Relaxed surfaces of GaIn3B2Ir4 (C2)

Miller indices refer to the conventional cell with roughly a = 6.5 Å, b = 8.4 Å, c = 6.7 Å, beta = 121.1°. A slab's termination, or an adsorbate's site, needn't be the most stable one. Unless it was free, the lattice is the bulk crystal's, which may come from another functional.

A (010) slab (4 B, 2 Ga, 6 In and 8 Ir atoms), relaxed in RPBE with the first 4 atoms held:
20
Lattice="6.5333 0 0 -3.1041 5.7407 0 0 0 22.1767" pbc="T T F"
Ga 0 0 10.672
In 1.715 2.87 10.715
In 3.267 0 11.462
In -1.552 2.87 11.561
In 0 0 7.002
In 1.715 2.87 7.24
B 4.024 1.497 8.91
B -0.595 4.244 8.91
Ir 2.06 0.6 9.049
Ir 1.369 5.14 9.049
Ir -0.456 2.093 9.077
Ir 3.885 3.648 9.077
Ir 5.38 0.633 13.172
Ir 2.836 2.16 13.241
Ir 0.593 3.581 13.241
Ir -1.951 5.108 13.172
B 0.812 1.463 13.361
B 2.617 4.278 13.361
Ga 3.267 0 14.576
In -1.552 2.87 15.267

A (010) slab with H added as an adsorbate (4 B, 2 Ga, 1 H, 6 In and 8 Ir atoms), relaxed in RPBE with the first 12 atoms held:
21
Lattice="-3.1041 5.7407 0 -6.5333 0 0 0 0 22.1767" pbc="T T F"
In 0 0 5.752
In -4.819 2.87 5.99
B -2.509 1.497 7.66
B -7.128 4.244 7.66
Ir -4.473 0.6 7.799
Ir -6.99 2.093 7.827
Ir -2.648 3.648 7.827
Ir -5.164 5.14 7.799
Ga 0 0 9.422
In -4.819 2.87 9.465
In -3.267 0 10.212
In -1.552 2.87 10.311
Ir -1.179 0.607 11.947
Ir -8.476 5.141 11.932
Ir -3.729 2.126 11.994
Ir -5.922 3.623 11.999
B -5.751 1.48 12.135
B -3.899 4.268 12.135
Ga -3.275 0.005 13.502
In -1.561 2.878 13.72
H -3.292 0.009 15.067

A (010) slab with H added as an adsorbate (4 B, 2 Ga, 1 H, 6 In and 8 Ir atoms), relaxed in RPBE with the first 12 atoms held:
21
Lattice="-3.1041 5.7407 0 -6.5333 0 0 0 0 22.1767" pbc="T T F"
In -1.552 2.87 5.659
Ga -3.267 0 6.35
B -5.721 1.463 7.566
B -3.916 4.278 7.566
Ir -3.697 2.16 7.686
Ir -5.94 3.581 7.686
Ir -1.153 0.633 7.755
Ir -8.484 5.108 7.755
In -1.552 2.87 9.366
In -3.267 0 9.465
In -4.819 2.87 10.212
Ga 0 0 10.254
Ir -4.477 0.583 11.899
Ir -7.006 2.079 11.874
Ir -2.632 3.662 11.874
Ir -5.16 5.158 11.899
B -2.523 1.503 12.05
B -7.114 4.237 12.05
In -4.819 2.87 13.628
In 0 0 13.77
H 0 0 15.507

A (010) slab with S added as an adsorbate (4 B, 2 Ga, 6 In, 8 Ir and 1 S atoms), relaxed in RPBE with the first 12 atoms held:
21
Lattice="-3.1041 5.7407 0 -6.5333 0 0 0 0 22.1767" pbc="T T F"
In 0 0 5.752
In -4.819 2.87 5.99
B -2.509 1.497 7.66
B -7.128 4.244 7.66
Ir -4.473 0.6 7.799
Ir -6.99 2.093 7.827
Ir -2.648 3.648 7.827
Ir -5.164 5.14 7.799
Ga 0 0 9.422
In -4.819 2.87 9.465
In -3.267 0 10.212
In -1.552 2.87 10.311
Ir -8.611 5.201 11.79
Ir -5.99 3.646 11.942
Ir -3.795 2.158 12.113
Ir -1.293 0.671 12.182
B -5.842 1.524 12.177
B -3.968 4.305 12.168
Ga -6.56 5.701 13.515
In -1.659 3.003 13.721
S -7.325 4.647 15.377

A (010) slab with S added as an adsorbate (4 B, 2 Ga, 6 In, 8 Ir and 1 S atoms), relaxed in RPBE with the first 12 atoms held:
21
Lattice="-3.1041 5.7407 0 -6.5333 0 0 0 0 22.1767" pbc="T T F"
In -1.552 2.87 5.659
Ga -3.267 0 6.35
B -5.721 1.463 7.566
B -3.916 4.278 7.566
Ir -3.697 2.16 7.686
Ir -5.94 3.581 7.686
Ir -1.153 0.633 7.755
Ir -8.484 5.108 7.755
In -1.552 2.87 9.366
In -3.267 0 9.465
In -4.819 2.87 10.212
Ga 0 0 10.254
Ir -4.486 0.587 11.84
Ir -7.022 2.092 11.803
Ir -2.667 3.637 11.983
Ir -5.195 5.134 11.995
B -2.541 1.493 12.077
B -7.142 4.232 12.077
In -4.854 2.843 13.615
In -6.532 0.044 13.758
S -5.665 1.51 15.541
